Relaxed surfaces of EuLaAsSe (P4/mmm)

Miller indices refer to the conventional cell with roughly a = 4.3 Å, c = 6.2 Å. A slab's termination, or an adsorbate's site, needn't be the most stable one. Unless it was free, the lattice is the bulk crystal's, which may come from another functional.

A (001) slab (3 As, 3 Eu, 3 La and 3 Se atoms, net moment 20.8 μB), relaxed in r2SCAN+rVV10 with the first 4 atoms held:
12
Lattice="4.3244 0 0 0 4.3244 0 0 0 30.9692" pbc="T T F"
As 0 0 13.952
La 2.162 2.162 13.952
Eu 0 0 17.018
Se 2.162 2.162 17.018
As 0 0 7.83
La 2.162 2.162 7.874
Eu 0 0 10.891
Se 2.162 2.162 10.875
As 0 0 20.075
La 2.162 2.162 20.091
Eu 0 0 23.055
Se 2.162 2.162 23.204

A (110) slab (4 As, 4 Eu, 4 La and 4 Se atoms, net moment 27.9 μB), relaxed in r2SCAN+rVV10:
16
Lattice="6.1156 0 0 0 6.1317 0 0 0 24.8134" pbc="T T F"
Se 3.058 0 7.77
As 0 3.066 7.843
Eu 0 0 7.891
La 3.058 3.066 7.909
Se 0 0 10.905
Eu 3.058 0 10.861
La 0 3.066 10.87
As 3.058 3.066 10.855
Se 3.058 0 13.908
La 3.058 3.066 13.944
Eu 0 0 13.952
As 0 3.066 13.958
Eu 3.058 0 16.922
La 0 3.066 16.905
Se 0 0 17.043
As 3.058 3.066 16.97

A (100) slab (6 As, 6 Eu, 6 La and 6 Se atoms, net moment 41.8 μB), relaxed in r2SCAN+rVV10:
24
Lattice="6.1317 0 0 0 8.6487 0 0 0 28.6131" pbc="T T F"
Se 0 2.162 7.833
La 3.066 2.162 8.066
Eu 0 0.097 10.027
As 3.066 0.053 9.971
Eu 0 4.227 10.027
As 3.066 4.272 9.971
Se 0 6.487 12.079
La 3.066 6.487 12.065
Se 0 2.162 12.19
La 3.066 2.162 12.2
Eu 0 0 14.307
As 3.066 0 14.307
Eu 0 4.324 14.307
As 3.066 4.324 14.307
Se 0 6.487 16.423
La 3.066 6.487 16.413
Se 0 2.162 16.534
La 3.066 2.162 16.548
Eu 0 4.422 18.586
As 3.066 4.377 18.642
Eu 0 8.551 18.586
As 3.066 8.596 18.642
La 3.066 6.487 20.547
Se 0 6.487 20.78

A (210) slab (6 As, 6 Eu, 6 La and 6 Se atoms, net moment 15 μB), relaxed in r2SCAN+rVV10 with the first 8 atoms held:
24
Lattice="6.1317 0 0 0 9.6696 0 0 0 26.2765" pbc="T T F"
Eu 0 1.934 11.688
As 3.066 1.934 11.688
Se 0 4.835 12.655
La 3.066 4.835 12.655
Eu 0 7.736 13.622
As 3.066 7.736 13.622
Se 0 0.967 14.589
La 3.066 0.967 14.589
Eu 0 0.22 7.924
As 3.066 0.184 7.851
Se 0 2.983 8.835
La 3.066 2.919 8.898
As 3.066 5.77 9.794
Eu 0 5.763 9.879
La 3.066 8.685 10.591
Se 0 8.72 10.668
Eu 0 3.883 15.625
As 3.066 3.863 15.652
La 3.066 6.831 16.379
Se 0 6.767 16.54
Eu 0 9.644 17.326
As 3.066 9.605 17.513
La 3.066 2.664 18.291
Se 0 2.733 18.429

A (111) slab (4 As, 4 Eu, 4 La and 4 Se atoms, net moment 27.9 μB), relaxed in r2SCAN+rVV10 with the first 8 atoms held:
16
Lattice="6.1156 0 0 3.0578 6.8518 0 0 0 25.2174" pbc="T T F"
As 3.058 1.379 10.556
La 6.116 1.379 10.556
Eu 3.058 4.123 11.925
Se 6.116 4.123 11.925
La 3.058 0.014 13.293
As 6.116 0.014 13.293
Se 3.058 2.758 14.661
Eu 6.116 2.758 14.661
As 6.116 2.794 7.912
La 3.058 2.852 7.995
Se 3.058 5.465 9.207
Eu 6.116 5.43 9.274
La 3.058 5.592 15.926
As 6.116 5.488 15.98
Eu 3.058 1.243 17.246
Se 6.116 1.308 17.373

A (113) slab (7 As, 7 Eu, 7 La and 7 Se atoms, net moment 48.7 μB), relaxed in r2SCAN+rVV10 with the first 12 atoms held:
28
Lattice="6.1156 0 0 3.0578 11.034 0 0 0 26.6851" pbc="T T F"
La 3.058 5.111 11.218
As 6.116 5.111 11.218
Eu 3.058 9.357 12.068
Se 6.116 9.357 12.068
As 3.058 2.569 12.918
La 6.116 2.569 12.918
Se 3.058 6.815 13.767
Eu 6.116 6.815 13.767
La 3.058 0.027 14.617
As 6.116 0.027 14.617
Eu 3.058 4.273 15.467
Se 6.116 4.273 15.467
La 3.058 10.032 7.936
As 6.116 10.091 7.855
Se 3.058 3.446 8.7
Eu 6.116 3.416 8.812
As 3.058 7.689 9.54
La 6.116 7.737 9.598
Eu 3.058 0.904 10.262
Se 6.116 0.85 10.297
La 3.058 8.509 16.448
As 6.116 8.482 16.392
Eu 6.116 1.648 17.069
Se 3.058 1.735 17.143
La 6.116 5.984 17.868
As 3.058 5.942 17.966
Eu 6.116 10.357 18.734
Se 3.058 10.366 18.887
